Relaxed structures: P6/mmm CoSn(0001) on P-4m2 InGaSb2(100) [zincblende (110)]

5 cells of CoSn(0001) on 4 of InGaSb2(100), with [1-100] along [010]; the film is strained by −1.9% and −2.3% in the plane and +1.2% along its normal. The learned potential PET-MAD placed the film on the substrate, for up to three pairs of terminations. DFT then relaxed up to 6 Å on each side of the interface, with the rest of the substrate held and the rest of the film rigid, and the same atoms of each slab alone.

The interface (45 Co, 20 Ga, 20 In, 40 Sb and 45 Sn atoms), relaxed in r2SCAN+rVV10:
170
Lattice="-8.8893 0 0 -4.4447 -12.7764 0 0 0 46.08" pbc="T T F"
Sb -11.119 -8.316 6.595
Sb -6.674 -8.316 6.595
Sb -6.674 -1.928 6.595
Sb -2.229 -1.928 6.595
In -8.896 -6.838 7.345
In -4.452 -6.838 7.345
In -8.896 -0.45 7.345
In -4.452 -0.45 7.345
Sb -8.886 -11.024 9.037
Sb -4.441 -11.024 9.037
Ga -11.106 -9.53 8.977
Ga -6.662 -9.53 8.977
Sb -8.886 -4.636 9.037
Sb -4.441 -4.636 9.037
Ga -6.662 -3.142 8.977
Ga -2.217 -3.142 8.977
Sb -11.112 -8.096 11.254
Sb -6.667 -8.096 11.254
In -8.889 -6.388 11.254
In -4.445 -6.388 11.254
Sb -6.667 -1.708 11.254
Sb -2.222 -1.708 11.254
In -4.445 0 11.254
In 0 0 11.254
Sb -8.889 -11.069 13.477
Sb -4.445 -11.069 13.477
Ga -11.112 -9.582 13.477
Ga -6.667 -9.582 13.477
Sb -8.889 -4.681 13.477
Sb -4.445 -4.681 13.477
Ga -6.667 -3.194 13.477
Ga -2.222 -3.194 13.477
Sb -11.112 -8.096 15.699
Sb -6.667 -8.096 15.699
In -8.889 -6.388 15.699
In -4.445 -6.388 15.699
Sb -6.667 -1.708 15.699
Sb -2.222 -1.708 15.699
In -4.445 0 15.699
In 0 0 15.699
Sb -8.889 -11.069 17.921
Sb -4.445 -11.069 17.921
Ga -11.112 -9.582 17.921
Ga -6.667 -9.582 17.921
Sb -8.889 -4.681 17.921
Sb -4.445 -4.681 17.921
Ga -6.667 -3.194 17.921
Ga -2.222 -3.194 17.921
Sb -11.112 -8.096 20.144
Sb -6.667 -8.096 20.144
In -8.889 -6.388 20.144
In -4.445 -6.388 20.144
Sb -6.667 -1.708 20.144
Sb -2.222 -1.708 20.144
In -4.445 0 20.144
In 0 0 20.144
Sb -4.447 -10.953 22.283
Ga -2.255 -3.282 22.344
Ga -6.577 -3.153 22.336
Sb -8.926 -11.087 22.417
Ga -6.728 -9.584 22.367
Ga -11.093 -9.532 22.395
Sb -4.482 -4.751 22.407
Sb -8.811 -4.654 22.359
In -8.834 -0.231 24.092
In -8.792 -6.621 24.368
Sb -11.319 -7.851 24.517
Sb -2.29 -1.687 24.495
In -9.088 -12.739 24.721
Sb -6.577 -8.408 24.738
Sb -6.726 -1.938 24.668
In -4.755 -6.202 24.829
Sb -8.921 -5.109 26.822
Sb -9.038 -10.552 26.872
Ga -1.602 -2.565 26.949
Sb -13.275 -12.653 26.958
Ga -6.098 -9.985 27.037
Sb -4.63 -2.61 26.989
Ga -10.661 -7.898 27.06
Ga -5.802 -5.275 27.076
Sn -11.968 -10.242 28.81
Co -9.727 -9.051 28.849
Sn -7.495 -7.714 28.755
Co -9.744 -6.464 28.762
Co -7.465 -5.165 28.826
Sn -3.073 -5.198 28.799
Co -9.73 -3.864 28.832
Sn -7.496 -2.574 28.803
Co -0.85 -1.298 28.8
Sn -3.076 -0.056 28.825
Co -5.311 -11.459 28.862
Co -7.532 -10.288 28.896
Co -3.04 -2.619 28.897
Co -5.321 -1.272 28.943
Co -7.423 -0.015 28.937
Co -9.782 -11.644 28.962
Co -5.271 -8.904 28.965
Co -3.155 -7.729 28.968
Co -5.24 -6.506 29.007
Co -5.292 -3.901 28.971
Sn -8.988 -5.174 30.929
Sn -9 -10.285 30.992
Sn -6.056 -10.26 31.004
Sn -10.45 -7.723 30.953
Sn -6.05 -5.166 31.02
Sn -4.521 -2.611 31.002
Sn -1.554 -2.598 30.98
Sn -0.113 -0.028 30.955
Sn -4.538 -7.722 31.103
Sn -6.04 -0.071 31.103
Co -5.292 -11.558 33.107
Co -9.725 -11.538 33.129
Sn -11.955 -10.275 33.111
Co -7.517 -10.277 33.126
Co -9.73 -8.993 33.102
Co -5.295 -9.012 33.129
Sn -7.509 -7.72 33.108
Co -3.038 -7.722 33.117
Co -9.725 -6.441 33.088
Co -5.294 -6.432 33.133
Co -7.523 -5.168 33.112
Sn -3.059 -5.163 33.099
Co -9.716 -3.891 33.086
Co -5.285 -3.887 33.13
Sn -7.507 -2.61 33.107
Co -3.055 -2.614 33.115
Co -5.278 -1.348 33.134
Co -0.834 -1.327 33.105
Sn -3.064 -0.058 33.111
Co -7.536 -0.048 33.125
Sn -8.989 -10.275 35.221
Sn -6.029 -10.276 35.221
Sn -10.474 -7.72 35.221
Sn -4.545 -7.72 35.221
Sn -8.989 -5.165 35.221
Sn -6.029 -5.165 35.221
Sn -4.545 -2.609 35.221
Sn -1.585 -2.61 35.221
Sn -6.029 -0.055 35.221
Sn -0.1 -0.054 35.221
Co -9.734 -11.553 37.323
Co -5.29 -11.554 37.324
Co -7.51 -10.275 37.321
Co -9.735 -8.999 37.324
Co -5.29 -8.997 37.323
Co -3.066 -7.72 37.321
Co -9.734 -6.442 37.323
Co -5.29 -6.444 37.324
Co -7.51 -5.165 37.321
Co -9.735 -3.889 37.324
Co -5.29 -3.887 37.323
Co -3.066 -2.609 37.321
Co -5.29 -1.333 37.324
Co -0.845 -1.331 37.323
Co -7.51 -0.054 37.321
Sn -11.957 -10.276 37.376
Sn -7.513 -7.721 37.376
Sn -3.068 -5.165 37.376
Sn -7.513 -2.61 37.376
Sn -3.068 -0.055 37.376
Sn -8.989 -10.275 39.49
Sn -6.031 -10.275 39.492
Sn -10.476 -7.72 39.492
Sn -4.545 -7.72 39.49
Sn -8.99 -5.164 39.49
Sn -6.031 -5.165 39.492
Sn -4.545 -2.609 39.49
Sn -1.587 -2.609 39.492
Sn -6.031 -0.054 39.492
Sn -0.1 -0.054 39.49

The strained slab of P6/mmm CoSn(0001) alone (45 Co and 45 Sn atoms), relaxed in r2SCAN+rVV10:
90
Lattice="-8.8893 0 0 -4.4447 -12.7764 0 0 0 24" pbc="T T F"
Sn -11.978 -10.255 6.501
Sn -7.534 -7.699 6.501
Sn -3.09 -5.144 6.5
Sn -7.534 -2.589 6.501
Sn -3.089 -0.034 6.501
Co -5.295 -11.556 6.917
Co -9.756 -11.54 6.918
Co -7.513 -10.258 6.92
Co -9.739 -9.002 6.917
Co -5.313 -8.987 6.918
Co -3.066 -7.703 6.919
Co -9.756 -6.429 6.918
Co -5.296 -6.446 6.917
Co -7.509 -5.148 6.92
Co -9.741 -3.891 6.917
Co -5.312 -3.873 6.918
Co -3.065 -2.592 6.92
Co -5.296 -1.334 6.917
Co -0.867 -1.319 6.918
Co -7.511 -0.037 6.92
Sn -8.994 -10.272 8.959
Sn -6.036 -10.273 8.959
Sn -10.48 -7.717 8.959
Sn -4.549 -7.717 8.957
Sn -8.992 -5.162 8.958
Sn -6.034 -5.162 8.959
Sn -4.548 -2.605 8.958
Sn -1.591 -2.607 8.959
Sn -6.036 -0.051 8.959
Sn -0.104 -0.051 8.958
Sn -11.959 -10.272 11.044
Sn -7.514 -7.717 11.044
Sn -3.069 -5.162 11.044
Sn -7.514 -2.606 11.044
Sn -3.069 -0.051 11.044
Co -9.736 -11.55 11.063
Co -5.292 -11.55 11.062
Co -7.514 -10.272 11.065
Co -9.736 -8.994 11.062
Co -5.291 -8.994 11.062
Co -3.07 -7.717 11.064
Co -9.736 -6.439 11.062
Co -5.291 -6.439 11.062
Co -7.514 -5.161 11.065
Co -9.736 -3.884 11.062
Co -5.291 -3.884 11.062
Co -3.07 -2.606 11.065
Co -5.292 -1.329 11.062
Co -0.847 -1.328 11.062
Co -7.514 -0.051 11.065
Sn -8.993 -10.271 13.174
Sn -6.034 -10.272 13.174
Sn -10.478 -7.717 13.174
Sn -4.549 -7.716 13.174
Sn -8.993 -5.161 13.174
Sn -6.034 -5.161 13.174
Sn -4.549 -2.605 13.174
Sn -1.589 -2.606 13.174
Sn -6.034 -0.051 13.174
Sn -0.104 -0.05 13.174
Co -5.295 -11.55 15.277
Co -9.739 -11.549 15.277
Sn -11.962 -10.272 15.329
Co -7.514 -10.271 15.274
Co -9.739 -8.995 15.277
Co -5.294 -8.993 15.277
Sn -7.517 -7.717 15.329
Co -3.07 -7.716 15.274
Co -9.739 -6.438 15.277
Co -5.295 -6.44 15.277
Co -7.514 -5.161 15.274
Sn -3.072 -5.162 15.329
Co -9.739 -3.885 15.277
Co -5.294 -3.883 15.277
Sn -7.517 -2.606 15.329
Co -3.07 -2.605 15.274
Co -5.295 -1.329 15.277
Co -0.849 -1.327 15.277
Co -7.514 -0.05 15.274
Sn -3.072 -0.051 15.329
Sn -8.994 -10.271 17.444
Sn -6.035 -10.271 17.445
Sn -10.48 -7.716 17.445
Sn -4.549 -7.716 17.444
Sn -8.994 -5.16 17.444
Sn -6.035 -5.161 17.445
Sn -4.549 -2.605 17.444
Sn -1.591 -2.605 17.445
Sn -6.035 -0.05 17.445
Sn -0.104 -0.05 17.444

The interface (45 Co, 20 Ga, 20 In, 40 Sb and 45 Sn atoms), relaxed in r2SCAN+rVV10:
170
Lattice="-8.8893 0 0 -4.4447 -12.7764 0 0 0 48" pbc="T T F"
Sb -8.892 -11.217 7.432
Sb -4.447 -11.217 7.432
Sb -8.892 -4.829 7.432
Sb -4.447 -4.829 7.432
Ga -11.115 -10.019 8.293
Ga -6.67 -10.019 8.293
Ga -6.67 -3.631 8.293
Ga -2.225 -3.631 8.293
In -8.887 -12.697 9.865
In -4.442 -12.697 9.865
In -8.887 -6.309 9.865
In -4.442 -6.309 9.865
Sb -11.112 -8.041 10.025
Sb -6.668 -8.041 10.025
Sb -6.668 -1.653 10.025
Sb -2.223 -1.653 10.025
Sb -8.889 -11.069 12.193
Sb -4.445 -11.069 12.193
Ga -11.112 -9.582 12.193
Ga -6.667 -9.582 12.193
Sb -8.889 -4.681 12.193
Sb -4.445 -4.681 12.193
Ga -6.667 -3.194 12.193
Ga -2.222 -3.194 12.193
Sb -11.112 -8.096 14.415
Sb -6.667 -8.096 14.415
In -8.889 -6.388 14.415
In -4.445 -6.388 14.415
Sb -6.667 -1.708 14.415
Sb -2.222 -1.708 14.415
In -4.445 0 14.415
In 0 0 14.415
Sb -8.889 -11.069 16.637
Sb -4.445 -11.069 16.637
Ga -11.112 -9.582 16.637
Ga -6.667 -9.582 16.637
Sb -8.889 -4.681 16.637
Sb -4.445 -4.681 16.637
Ga -6.667 -3.194 16.637
Ga -2.222 -3.194 16.637
Sb -11.112 -8.096 18.86
Sb -6.667 -8.096 18.86
In -8.889 -6.388 18.86
In -4.445 -6.388 18.86
Sb -6.667 -1.708 18.86
Sb -2.222 -1.708 18.86
In -4.445 0 18.86
In 0 0 18.86
Sb -8.889 -11.069 21.082
Sb -4.445 -11.069 21.082
Ga -11.112 -9.582 21.082
Ga -6.667 -9.582 21.082
Sb -8.889 -4.681 21.082
Sb -4.445 -4.681 21.082
Ga -6.667 -3.194 21.082
Ga -2.222 -3.194 21.082
In -13.276 -12.694 23.335
Sb -11.085 -8.072 23.284
Sb -6.627 -8.115 23.311
In -8.863 -6.405 23.291
In -4.43 -6.41 23.29
Sb -6.745 -1.727 23.302
Sb -2.152 -1.666 23.287
In -4.476 -0.081 23.276
Sb -4.699 -4.477 25.343
Sb -8.934 -10.987 25.381
Ga -6.527 -9.824 25.373
Ga -2.298 -3.26 25.419
Ga -7.062 -3.194 25.524
Sb -4.173 -11.116 25.647
Ga -11.094 -9.252 25.684
Sb -9.041 -4.974 25.686
In -8.429 -12.181 27.836
Sb -2.421 -1.983 27.833
In -11.57 -12.016 27.934
Sb -11.384 -7.413 27.924
In -8.331 -6.758 27.895
Sb -6.662 -9.452 28.042
In -4.155 -4.764 27.985
Sb -8.042 -2.102 27.951
Co -0.908 -1.988 29.838
Co -9.877 -12.186 29.948
Sn -5.376 -12.153 29.904
Co -7.597 -10.877 29.904
Sn -9.846 -9.651 29.891
Sn -9.828 -4.55 29.878
Co -3.155 -3.278 29.862
Sn -5.374 -1.989 29.891
Co -3.147 -0.687 29.929
Co -5.298 -9.588 30.042
Co -3.209 -8.451 30.04
Co -7.629 -8.28 29.972
Co -9.854 -7.099 29.968
Sn -5.403 -7.049 29.974
Co -3.164 -5.868 30.013
Co -7.553 -3.317 30.018
Co -7.611 -0.688 30.01
Co -12.104 -10.847 30.122
Co -7.586 -5.709 30.103
Co -5.477 -4.527 30.11
Sn -8.351 -12.181 32.024
Sn -6.888 -9.622 32.05
Sn -8.373 -1.972 32.049
Sn -2.417 -1.978 32.004
Sn -11.308 -12.206 32.099
Sn -11.309 -7.102 32.088
Sn -8.379 -7.072 32.093
Sn -3.885 -4.524 32.062
Sn -3.924 -9.64 32.205
Sn -6.873 -4.512 32.201
Co -3.163 -0.693 34.148
Co -9.824 -12.198 34.187
Sn -5.395 -12.191 34.181
Co -12.056 -10.933 34.224
Co -7.622 -10.915 34.179
Sn -9.842 -9.641 34.198
Co -5.424 -9.631 34.215
Co -7.623 -8.366 34.194
Co -3.164 -8.343 34.224
Co -9.842 -7.084 34.212
Sn -5.395 -7.078 34.2
Co -7.623 -5.817 34.218
Co -3.166 -5.799 34.19
Sn -9.836 -4.526 34.193
Co -5.365 -4.524 34.21
Co -7.629 -3.225 34.215
Co -3.158 -3.241 34.173
Sn -5.388 -1.97 34.182
Co -0.953 -1.968 34.163
Co -7.621 -0.702 34.202
Sn -11.318 -12.191 36.305
Sn -8.358 -12.191 36.305
Sn -6.873 -9.635 36.305
Sn -3.913 -9.636 36.305
Sn -11.318 -7.08 36.305
Sn -8.358 -7.081 36.305
Sn -6.873 -4.525 36.305
Sn -3.913 -4.526 36.305
Sn -8.358 -1.97 36.305
Sn -2.429 -1.97 36.305
Co -9.839 -12.191 38.405
Co -12.064 -10.915 38.408
Co -7.618 -10.913 38.407
Co -5.394 -9.635 38.405
Co -7.619 -8.359 38.408
Co -3.174 -8.358 38.407
Co -9.839 -7.08 38.405
Co -7.618 -5.802 38.407
Co -3.175 -5.804 38.408
Co -5.394 -4.525 38.405
Co -7.619 -3.249 38.408
Co -3.174 -3.247 38.407
Co -0.95 -1.969 38.405
Co -7.618 -0.692 38.407
Co -3.175 -0.694 38.408
Sn -5.397 -12.191 38.46
Sn -9.842 -9.636 38.46
Sn -5.397 -7.081 38.46
Sn -9.841 -4.526 38.46
Sn -5.397 -1.97 38.46
Sn -11.318 -12.19 40.574
Sn -8.36 -12.191 40.576
Sn -6.873 -9.635 40.574
Sn -3.915 -9.635 40.576
Sn -11.318 -7.08 40.574
Sn -8.36 -7.08 40.576
Sn -6.873 -4.525 40.574
Sn -3.915 -4.525 40.576
Sn -8.36 -1.97 40.576
Sn -2.429 -1.969 40.574
